Relaxed structures: P63/mmc RhTe(10-10) on Im-3m Cr(110)

1 cell of RhTe(10-10) on 2 of Cr(110), with [1-210] along [1-10]; the film is strained by +4.2% and +3.7% in the plane and −4.4% along its normal. The learned potential PET-MAD placed the film on the substrate, for up to three pairs of terminations. DFT then relaxed up to 6 Å on each side of the interface, with the rest of the substrate held and the rest of the film rigid, and the same atoms of each slab alone.

The interface (24 Cr, 8 Rh and 8 Te atoms), relaxed in r2SCAN+rVV10:
40
Lattice="0 4.173 0 -5.9016 0 0 0 0 38.4" pbc="T T F"
Cr -4.426 0 7.177
Cr -1.475 0 7.177
Cr -2.951 2.087 7.177
Cr 0 2.087 7.177
Cr -2.951 0 9.264
Cr 0 0 9.264
Cr -4.426 2.087 9.264
Cr -1.475 2.087 9.264
Cr -4.426 0 11.35
Cr -1.475 0 11.35
Cr -2.951 2.087 11.35
Cr 0 2.087 11.35
Cr -5.901 0 13.434
Cr -2.952 0 13.434
Cr -4.426 2.087 13.436
Cr -1.476 2.087 13.429
Cr -4.427 0.001 15.531
Cr -1.476 0.001 15.501
Cr -2.951 2.087 15.509
Cr -0.001 2.087 15.51
Cr -1.476 2.087 17.528
Cr -2.912 0.001 17.599
Cr -0.041 0.001 17.599
Cr -4.427 2.087 17.594
Rh -2.801 2.09 19.735
Rh -0.15 2.09 19.735
Te -4.427 0.003 19.775
Te -1.479 0.001 21.31
Te -4.433 2.084 22.627
Rh -2.961 4.17 23.63
Rh -0.004 4.171 23.632
Te -1.483 2.084 24.68
Te -4.431 4.169 25.886
Rh -2.958 2.079 26.974
Rh -0.009 2.083 26.974
Te -1.481 4.166 27.927
Te -4.428 2.078 29.282
Rh -2.883 4.156 30.102
Rh -0.077 4.17 30.099
Te -1.479 2.078 31.254

The strained slab of P63/mmc RhTe(10-10) alone (8 Rh and 8 Te atoms), relaxed in r2SCAN+rVV10:
16
Lattice="0 4.173 0 -5.9016 0 0 0 0 25.6" pbc="T T F"
Te -4.427 4.17 6.841
Rh -5.857 2.079 7.982
Rh -2.997 2.085 7.982
Te -1.476 4.17 8.814
Te -4.428 2.085 10.139
Rh -5.898 4.172 11.138
Rh -2.959 4.173 11.136
Te -1.477 2.087 12.195
Te -4.426 4.171 13.401
Rh -2.953 2.081 14.489
Rh -0.004 2.085 14.489
Te -1.475 4.169 15.442
Te -4.422 2.08 16.797
Rh -2.877 4.158 17.617
Rh -0.072 4.172 17.614
Te -1.473 2.08 18.769
